Relaxed structures from a DFT study of interstitial Au in HfO2 (P21/c)

They can include metastable forms and reference structures, such as a clean host or a free molecule. Learned potentials proposed many of the starting structures, and made any amorphous part.

A periodic cell (AuHf48O96, charge +1), relaxed in HSE06:
145
Lattice="-4.2489 10.3633 -5.2169 4.2489 10.3633 5.2169 11.0918 -5.1816 -5.2374" pbc="T T T"
Hf 7.516 5.38 -8.834
O 6.085 6.538 -7.91
O 6.587 3.861 -7.69
O 6.662 9.035 -7.736
O 8.489 0.899 -7.054
O 8.456 6.03 -7.054
O 3.336 6.012 -7.021
O 8.455 11.242 -7.023
Hf 5.087 10.143 -6.751
Hf 5.031 4.957 -6.7
Hf 7.299 2.378 -6.309
Hf 2.206 7.544 -6.317
Hf 7.308 7.568 -6.31
O -1.134 8.548 -6.124
O 9.035 8.635 -6.062
O 9.019 -1.711 -6.043
O 3.891 3.44 -6.015
O 8.99 3.5 -5.977
O 3.934 8.613 -6.05
O 5.745 1.256 -5.358
O 10.841 1.283 -5.355
O 0.655 11.597 -5.375
O 10.826 -3.935 -5.33
O 0.639 6.41 -5.332
O 5.74 6.429 -5.323
O 10.843 6.433 -5.347
O 5.726 11.611 -5.336
O 10.847 11.629 -5.338
O 1.189 9.057 -5.158
O 6.2 3.916 -5.095
O 6.226 9.099 -5.119
Au -1.111 10.628 -4.58
O 8.056 1.721 -4.438
O 2.949 6.878 -4.424
O 8.05 6.901 -4.432
O 2.933 12.083 -4.426
O 8.023 12.09 -4.421
O -2.396 12.366 -4.252
Hf 9.756 -2.355 -4.158
Hf -0.42 7.904 -4.177
Hf 9.769 7.988 -4.152
Hf 4.648 2.788 -4.136
Hf 9.766 2.816 -4.135
Hf 4.658 7.971 -4.144
Hf 4.656 13.164 -4.135
Hf 9.732 13.152 -4.149
Hf -0.472 13.32 -4.074
Hf 6.902 0.211 -3.747
Hf 11.959 0.246 -3.712
Hf 1.779 5.374 -3.697
Hf 6.872 5.393 -3.7
Hf 11.99 5.402 -3.708
Hf 1.792 10.565 -3.694
Hf 6.863 10.57 -3.703
Hf 11.989 10.578 -3.716
Hf 6.875 15.756 -3.711
O 8.612 -0.851 -3.439
O 3.484 4.295 -3.404
O 8.584 4.309 -3.41
O 3.481 9.482 -3.422
O 8.597 9.506 -3.449
O 3.477 14.669 -3.428
O 8.593 14.687 -3.426
O -1.85 9.221 -3.266
O 5.329 1.306 -2.764
O 10.405 1.342 -2.73
O 0.212 6.509 -2.73
O 5.303 6.507 -2.722
O 10.419 6.519 -2.739
O 5.294 11.687 -2.722
O 10.425 11.706 -2.741
O 0.216 11.774 -2.706
O 5.299 16.866 -2.739
O 5.841 -1.378 -2.579
O 0.677 3.848 -2.489
O 5.785 3.831 -2.492
O 10.901 3.853 -2.515
O 0.624 9.045 -2.519
O 5.784 9.022 -2.509
O 10.904 9.031 -2.528
O 5.786 14.194 -2.507
O 0.665 14.261 -2.483
O 2.539 0.88 -1.801
O 7.612 0.855 -1.825
O 2.502 6.043 -1.8
O 7.607 6.043 -1.812
O 12.731 6.053 -1.823
O 2.497 11.22 -1.809
O 7.607 11.223 -1.816
O 2.501 16.397 -1.824
Hf 4.31 -0.278 -1.691
Hf 9.333 10.147 -1.553
Hf -0.898 4.981 -1.526
Hf 4.228 4.969 -1.524
Hf 9.331 4.97 -1.54
Hf -0.908 10.13 -1.474
Hf 4.222 10.145 -1.525
Hf 4.223 15.317 -1.54
Hf -0.905 15.37 -1.496
Hf 1.308 2.411 -1.08
Hf 6.47 2.376 -1.102
Hf 11.535 2.383 -1.096
Hf 1.332 7.561 -1.09
Hf 6.437 7.558 -1.099
Hf 11.558 7.563 -1.114
Hf 6.425 12.722 -1.087
Hf 1.328 12.751 -1.082
Hf 1.334 17.911 -1.101
O 3.05 3.454 -0.784
O 8.167 3.451 -0.817
O 13.259 3.456 -0.822
O 3.042 8.641 -0.814
O 8.172 8.621 -0.85
O 3.052 13.815 -0.81
O 4.868 6.443 -0.111
O 9.991 6.439 -0.136
O 4.863 11.608 -0.103
O 5.354 3.936 0.121
O 10.46 3.928 0.1
O 0.218 3.966 0.094
O 0.236 9.115 0.108
O 5.353 9.107 0.108
O 10.477 9.113 0.063
O 0.241 14.292 0.112
O 5.356 14.272 0.113
O 0.217 19.464 0.134
O 2.107 17.207 0.745
O 2.046 6.936 0.805
O 7.19 6.907 0.784
O 12.284 6.919 0.794
O 2.064 12.088 0.801
O 7.176 12.071 0.802
Hf 8.925 7.955 1.027
Hf 3.783 7.992 1.083
Hf 3.784 13.168 1.087
Hf 6.023 5.417 1.521
Hf 5.993 10.578 1.523
O 7.743 9.49 1.735
O 2.644 4.443 1.798
O 2.62 9.503 1.804
O 2.615 14.671 1.813
O 4.446 6.545 2.507
O 4.448 11.706 2.515
O 4.932 9.045 2.729
Hf 3.349 10.14 3.7

A periodic cell (AuHf48O96, net moment 1 μB), relaxed in HSE06:
145
Lattice="-4.2489 10.3633 -5.2169 4.2489 10.3633 5.2169 11.0918 -5.1816 -5.2374" pbc="T T T"
Hf 7.522 5.329 -8.809
O 6.088 6.528 -7.901
O 6.553 3.848 -7.669
O 6.667 9.029 -7.73
O 8.493 0.904 -7.051
O 3.334 6.021 -7.018
O 8.455 6.022 -7.043
O 8.462 11.235 -7.02
Hf 5.021 4.962 -6.689
Hf 5.092 10.132 -6.744
Hf 7.313 2.379 -6.297
Hf 2.186 7.552 -6.306
Hf 7.31 7.556 -6.309
O -1.118 8.482 -6.17
O 9.036 8.629 -6.057
O 9.02 -1.711 -6.035
O 3.886 3.445 -6.007
O 3.936 8.61 -6.04
O 8.959 3.533 -5.883
O 5.752 1.259 -5.358
O 0.783 11.626 -5.389
O 10.828 -3.954 -5.322
O 10.839 1.286 -5.346
O 0.64 6.406 -5.322
O 5.743 6.428 -5.315
O 10.843 6.426 -5.34
O 5.735 11.606 -5.328
O 10.836 11.614 -5.336
O 6.195 3.917 -5.078
O 1.214 9.046 -5.143
O 6.231 9.093 -5.113
Au -1.186 10.658 -4.554
O 8.061 1.701 -4.427
O 2.957 6.869 -4.419
O 8.056 6.89 -4.427
O 2.978 12.082 -4.403
O 8.025 12.079 -4.418
Hf -0.463 7.97 -4.175
O -2.43 12.405 -4.22
Hf 9.769 -2.364 -4.149
Hf 4.646 2.79 -4.125
Hf 9.763 2.814 -4.107
Hf 4.653 7.972 -4.139
Hf 9.773 7.981 -4.148
Hf 9.726 13.143 -4.14
Hf 4.667 13.168 -4.119
Hf -0.466 13.292 -4.084
Hf 6.893 0.205 -3.728
Hf 11.971 0.24 -3.709
Hf 1.764 5.388 -3.692
Hf 6.873 5.39 -3.686
Hf 11.987 5.399 -3.705
Hf 1.776 10.574 -3.71
Hf 6.864 10.562 -3.695
Hf 11.991 10.58 -3.717
Hf 6.872 15.764 -3.7
O 8.609 -0.87 -3.425
O 3.475 4.293 -3.396
O 8.571 4.294 -3.364
O 3.481 9.482 -3.418
O 8.598 9.495 -3.439
O 3.486 14.677 -3.421
O 8.585 14.683 -3.421
O -1.923 9.075 -3.111
O 5.335 1.313 -2.763
O 10.415 1.331 -2.718
O 0.206 6.525 -2.725
O 5.305 6.507 -2.715
O 10.42 6.516 -2.731
O 5.307 11.685 -2.71
O 10.429 11.698 -2.74
O 0.226 11.773 -2.698
O 5.292 16.873 -2.728
O 5.827 -1.362 -2.55
O 0.674 3.847 -2.477
O 5.784 3.839 -2.483
O 10.901 3.85 -2.502
O 5.787 9.021 -2.503
O 10.905 9.026 -2.516
O 0.635 9.056 -2.503
O 0.668 14.249 -2.482
O 5.787 14.201 -2.491
O 2.532 0.922 -1.851
O 7.638 0.864 -1.827
O 2.499 6.043 -1.792
O 12.726 6.048 -1.816
O 7.612 6.053 -1.798
O 2.502 11.223 -1.806
O 7.619 11.228 -1.816
O 2.481 16.362 -1.815
Hf 4.279 -0.247 -1.619
Hf -0.896 4.986 -1.521
Hf 4.224 4.965 -1.519
Hf 9.339 4.976 -1.518
Hf -0.923 10.098 -1.479
Hf 4.213 10.145 -1.526
Hf 9.338 10.146 -1.544
Hf 4.219 15.321 -1.523
Hf -0.9 15.357 -1.498
Hf 1.306 2.404 -1.066
Hf 6.498 2.38 -1.103
Hf 11.537 2.375 -1.089
Hf 1.324 7.562 -1.09
Hf 6.437 7.561 -1.087
Hf 11.56 7.562 -1.1
Hf 1.327 12.74 -1.08
Hf 6.426 12.721 -1.081
Hf 1.336 17.898 -1.103
O 3.052 3.446 -0.782
O 13.258 3.45 -0.817
O 8.188 3.468 -0.786
O 3.039 8.641 -0.808
O 8.167 8.633 -0.829
O 3.053 13.808 -0.802
O 4.866 6.446 -0.109
O 9.99 6.447 -0.119
O 4.862 11.608 -0.099
O 5.356 3.944 0.123
O 10.482 3.93 0.112
O 0.211 3.973 0.099
O 0.233 9.105 0.12
O 5.349 9.105 0.111
O 10.475 9.111 0.08
O 0.243 14.284 0.119
O 5.353 14.269 0.127
O 0.21 19.437 0.144
O 2.103 17.188 0.729
O 2.048 6.933 0.81
O 7.182 6.915 0.801
O 12.293 6.914 0.798
O 2.063 12.081 0.808
O 7.182 12.067 0.787
Hf 3.784 7.991 1.086
Hf 8.911 7.978 1.06
Hf 3.782 13.165 1.097
Hf 6.022 5.407 1.523
Hf 5.996 10.584 1.525
O 2.657 4.44 1.794
O 2.615 9.497 1.81
O 7.739 9.506 1.756
O 2.612 14.666 1.822
O 4.445 6.542 2.506
O 4.43 11.702 2.52
O 4.928 9.046 2.735
Hf 3.348 10.135 3.708
